Relaxed structures: Pm-3m CuAu3(100) on Fm-3m SrO(100)

4 cells of CuAu3(100) on 5 of SrO(100), with [001] along [01-3]; the film is strained by +1.8% and +1.8% in the plane and −2.6% along its normal. The learned potential PET-MAD placed the film on the substrate, for up to three pairs of terminations. DFT then relaxed up to 6 Å on each side of the interface, with the rest of the substrate held and the rest of the film rigid, and the same atoms of each slab alone.

The interface (36 Au, 12 Cu, 35 O and 35 Sr atoms), relaxed in r2SCAN+rVV10:
118
Lattice="3.6408 7.2816 0 -7.2816 3.6408 0 0 0 40.96" pbc="T T F"
Sr 0 0 6.58
Sr -3.641 3.641 6.58
Sr 0 3.641 6.58
Sr -3.641 7.282 6.58
Sr 0 7.282 6.58
O -1.821 1.816 6.651
O -5.462 5.457 6.651
O -1.822 5.457 6.651
O 1.819 5.457 6.651
O -1.822 9.098 6.651
O -0.001 0.001 9.131
Sr -1.82 1.822 9.13
O -3.642 3.642 9.131
O -0.001 3.642 9.131
Sr -5.461 5.463 9.13
Sr -1.82 5.463 9.13
Sr 1.821 5.463 9.13
O -3.642 7.283 9.131
O -0.001 7.283 9.131
Sr -1.82 9.104 9.13
Sr 0 0 11.711
O -1.82 1.82 11.711
Sr -3.641 3.641 11.711
Sr 0 3.641 11.711
O -5.461 5.461 11.711
O -1.82 5.461 11.711
O 1.82 5.461 11.711
Sr -3.641 7.282 11.711
Sr 0 7.282 11.711
O -1.82 9.102 11.711
O 0 0 14.286
Sr -1.82 1.82 14.286
O -3.641 3.641 14.286
O 0 3.641 14.286
Sr -5.461 5.461 14.286
Sr -1.82 5.461 14.286
Sr 1.82 5.461 14.286
O -3.641 7.282 14.286
O 0 7.282 14.286
Sr -1.82 9.102 14.286
Sr 0 0 16.86
O -1.82 1.82 16.86
Sr -3.641 3.641 16.86
Sr 0 3.641 16.86
O -5.461 5.461 16.86
O -1.82 5.461 16.86
O 1.82 5.461 16.86
Sr -3.641 7.282 16.86
Sr 0 7.282 16.86
O -1.82 9.102 16.86
Sr -1.827 1.815 19.411
O -3.64 3.631 19.43
O 0.003 3.649 19.422
Sr -5.461 5.452 19.392
Sr -1.813 5.459 19.419
O -0.002 7.276 19.437
Sr 1.824 5.45 19.452
O -3.629 7.31 19.464
Sr -1.819 9.111 19.457
O -3.648 10.882 19.465
O -1.831 1.796 21.844
O -5.46 5.447 21.767
O -1.795 5.476 21.882
Sr -0.014 3.519 21.975
Sr -3.628 3.744 22.012
Sr -3.627 7.225 22.046
Sr 0.014 7.286 21.991
Sr -0.017 0.05 22.077
O 1.798 5.449 22.053
O -1.799 9.086 22.06
Cu 1.499 5.351 23.968
Cu -1.497 9.158 23.976
Au -1.281 5.022 24.46
Au -2.407 2.395 24.575
Au -5.998 4.258 24.865
Au -4.67 6.757 24.901
Cu 0.099 2.888 25.233
Au 0.093 7.285 25.219
Au -3.647 9.217 25.466
Cu -3.584 4.525 25.659
Au -1.059 0.7 26.539
Au 1.093 5.064 26.542
Au -1.021 9.5 26.511
Au -2.398 6.822 26.56
Au -1.582 3.691 26.971
Au -5.478 5.576 27.28
Au -6.434 3.363 28.382
Au -4.343 7.693 28.42
Au -2.754 1.803 28.497
Au -0.762 5.71 28.522
Cu -3.492 4.59 28.633
Cu 1.837 6.52 28.647
Cu -1.696 8.239 28.706
Cu 0.018 2.867 28.808
Au -0.841 1.014 30.523
Au -4.482 2.835 30.523
Au -1.753 3.745 30.525
Au 0.979 4.655 30.523
Au -5.394 5.565 30.525
Au -2.662 6.475 30.523
Au 0.067 7.385 30.525
Au -3.574 9.206 30.525
Au -2.661 1.924 32.461
Cu 0.071 2.838 32.51
Au -6.302 3.744 32.461
Cu -3.57 4.658 32.51
Au -0.841 5.564 32.461
Cu 1.891 6.479 32.51
Au -4.482 7.385 32.461
Cu -1.75 8.299 32.51
Au -0.838 1.016 34.381
Au -4.479 2.837 34.381
Au -1.75 3.745 34.382
Au 0.982 4.657 34.381
Au -5.39 5.565 34.382
Au -2.659 6.477 34.381
Au 0.071 7.386 34.382
Au -3.57 9.206 34.382

The strained slab of Pm-3m CuAu3(100) alone (36 Au and 12 Cu atoms), relaxed in r2SCAN+rVV10:
48
Lattice="3.6408 7.2816 0 -7.2816 3.6408 0 0 0 23.04" pbc="T T F"
Au -2.613 1.874 6.694
Au -6.334 3.751 6.694
Au -0.902 5.57 6.694
Au -4.423 7.322 6.694
Cu 0.056 2.769 6.916
Cu -3.556 4.668 6.924
Cu 1.912 6.502 6.912
Cu -1.767 8.231 6.918
Au -4.479 2.807 8.62
Au 0.983 4.634 8.601
Au -0.836 0.992 8.721
Au -1.747 3.72 8.67
Au -5.39 5.543 8.682
Au -2.658 6.452 8.736
Au 0.073 7.361 8.671
Au -3.572 9.184 8.659
Au -2.677 1.909 10.605
Cu 0.078 2.823 10.585
Au -6.282 3.706 10.605
Cu -3.572 4.623 10.59
Au -0.809 5.528 10.604
Cu 1.889 6.442 10.581
Au -4.503 7.381 10.604
Cu -1.746 8.28 10.587
Au -0.836 0.991 12.544
Au -4.477 2.812 12.544
Au -1.748 3.721 12.545
Au 0.984 4.632 12.544
Au -5.389 5.542 12.545
Au -2.656 6.452 12.544
Au 0.072 7.362 12.545
Au -3.569 9.183 12.545
Au -2.656 1.9 14.481
Cu 0.076 2.815 14.53
Au -6.297 3.721 14.481
Cu -3.565 4.635 14.53
Au -0.836 5.541 14.481
Cu 1.896 6.455 14.53
Au -4.476 7.362 14.481
Cu -1.745 8.276 14.53
Au -0.833 0.993 16.402
Au -4.474 2.813 16.402
Au -1.744 3.722 16.402
Au 0.987 4.634 16.402
Au -5.385 5.542 16.402
Au -2.654 6.454 16.402
Au 0.076 7.362 16.402
Au -3.565 9.183 16.402

The interface (36 Au, 12 Cu, 35 O and 35 Sr atoms), relaxed in r2SCAN+rVV10:
118
Lattice="3.6408 7.2816 0 -7.2816 3.6408 0 0 0 43.2" pbc="T T F"
Sr 0 0 7.554
O -1.821 1.816 7.625
Sr -3.641 3.641 7.554
Sr 0 3.641 7.554
O -5.462 5.457 7.625
O -1.822 5.457 7.625
O 1.819 5.457 7.625
Sr -3.641 7.282 7.554
Sr 0 7.282 7.554
O -1.822 9.098 7.625
O -0.001 0.001 10.105
Sr -1.82 1.822 10.104
O -3.642 3.642 10.105
O -0.001 3.642 10.105
Sr -5.461 5.463 10.104
Sr -1.82 5.463 10.104
Sr 1.821 5.463 10.104
O -3.642 7.283 10.105
O -0.001 7.283 10.105
Sr -1.82 9.104 10.104
Sr 0 0 12.685
O -1.82 1.82 12.685
Sr -3.641 3.641 12.685
Sr 0 3.641 12.685
O -5.461 5.461 12.685
O -1.82 5.461 12.685
O 1.82 5.461 12.685
Sr -3.641 7.282 12.685
Sr 0 7.282 12.685
O -1.82 9.102 12.685
O 0 0 15.26
Sr -1.82 1.82 15.26
O -3.641 3.641 15.26
O 0 3.641 15.26
Sr -5.461 5.461 15.26
Sr -1.82 5.461 15.26
Sr 1.82 5.461 15.26
O -3.641 7.282 15.26
O 0 7.282 15.26
Sr -1.82 9.102 15.26
Sr 0 0 17.834
O -1.82 1.82 17.834
Sr -3.641 3.641 17.834
Sr 0 3.641 17.834
O -5.461 5.461 17.834
O -1.82 5.461 17.834
O 1.82 5.461 17.834
Sr -3.641 7.282 17.834
Sr 0 7.282 17.834
O -1.82 9.102 17.834
Sr -1.827 1.821 20.401
O -7.272 3.637 20.423
O -3.66 3.639 20.43
O 0.007 3.629 20.421
Sr -5.464 5.467 20.413
Sr -1.819 5.463 20.379
Sr 1.82 5.453 20.404
O -3.642 7.291 20.433
O 0.001 7.291 20.425
Sr -1.813 9.104 20.418
O -1.82 5.471 22.791
O -1.841 1.781 22.886
O 1.865 5.431 22.898
Sr -0.04 3.648 22.982
Sr -3.615 3.682 22.989
O -5.514 5.473 22.965
Sr 0.008 7.247 22.986
Sr -3.612 7.271 22.993
Sr 3.618 7.279 22.955
O -1.795 9.161 22.999
Au -6.196 5.376 25.54
Au -1.777 9.784 25.498
Au -1.767 0.893 25.647
Au -4.588 9.01 25.623
Au -2.623 3.542 26.007
Au 0.065 4.472 26.018
Au -3.544 6.235 26.012
Au -0.861 7.152 26.019
Cu -3.562 10.822 27.432
Au -0.695 2.461 27.715
Au -4.666 4.296 27.67
Au 1.133 6.372 27.746
Au -2.762 8.265 27.704
Cu -1.742 5.345 27.835
Cu -5.376 7.171 27.767
Cu 0.058 8.996 27.767
Au -2.643 3.537 29.582
Au 0.069 4.453 29.607
Au -3.559 6.239 29.577
Au -0.858 7.166 29.604
Au -6.262 5.348 29.699
Au 1.899 8.111 29.705
Au -4.489 8.987 29.706
Au -1.741 9.886 29.704
Au -0.829 2.621 31.592
Au -4.47 4.441 31.592
Cu -1.744 5.353 31.611
Au 0.992 6.262 31.592
Cu -5.385 7.174 31.611
Au -2.649 8.082 31.592
Cu 0.076 8.994 31.611
Cu -3.565 10.814 31.611
Au -2.647 3.534 33.559
Au 0.08 4.443 33.559
Au -6.288 5.354 33.559
Au -3.561 6.264 33.559
Au -0.827 7.175 33.559
Au 1.901 8.084 33.559
Au -4.467 8.995 33.559
Au -1.74 9.905 33.559
Cu -1.737 5.357 35.321
Cu -5.378 7.178 35.321
Cu 0.084 8.998 35.321
Cu -3.557 10.819 35.321
Au -0.828 2.619 35.552
Au -4.469 4.44 35.552
Au 0.992 6.26 35.552
Au -2.648 8.081 35.552

The strained slab of Pm-3m CuAu3(100) alone (36 Au and 12 Cu atoms), relaxed in r2SCAN+rVV10:
48
Lattice="3.6408 7.2816 0 -7.2816 3.6408 0 0 0 23.04" pbc="T T F"
Au -2.654 3.53 6.669
Au 0.076 4.44 6.669
Au -6.295 5.351 6.669
Au -3.565 6.261 6.669
Au -0.834 7.171 6.669
Au 1.897 8.081 6.669
Au -4.475 8.992 6.669
Au -1.744 9.902 6.669
Au -0.834 2.62 8.581
Au -4.475 4.44 8.581
Cu -1.745 5.351 8.562
Au 0.986 6.261 8.581
Cu -5.385 7.172 8.562
Au -2.654 8.081 8.581
Cu 0.076 8.992 8.562
Cu -3.565 10.812 8.562
Au -2.655 3.53 10.498
Au 0.075 4.441 10.498
Au -6.296 5.35 10.498
Au -3.566 6.261 10.498
Au -0.834 7.17 10.498
Au 1.895 8.081 10.498
Au -4.475 8.991 10.498
Au -1.746 9.902 10.498
Au -0.833 2.619 12.437
Au -4.474 4.439 12.437
Au 0.987 6.26 12.437
Au -2.654 8.08 12.437
Cu -1.749 5.351 12.456
Cu -5.39 7.171 12.456
Cu 0.071 8.992 12.456
Cu -3.569 10.812 12.456
Au -2.652 3.532 14.405
Au 0.075 4.441 14.404
Au -6.292 5.352 14.405
Au -3.565 6.262 14.404
Au -0.831 7.173 14.405
Au 1.896 8.082 14.404
Au -4.472 8.993 14.405
Au -1.745 9.902 14.404
Cu -1.742 5.355 16.167
Cu -5.382 7.176 16.167
Cu 0.079 8.996 16.167
Cu -3.562 10.816 16.167
Au -0.833 2.617 16.397
Au -4.473 4.438 16.397
Au 0.988 6.258 16.397
Au -2.653 8.079 16.397
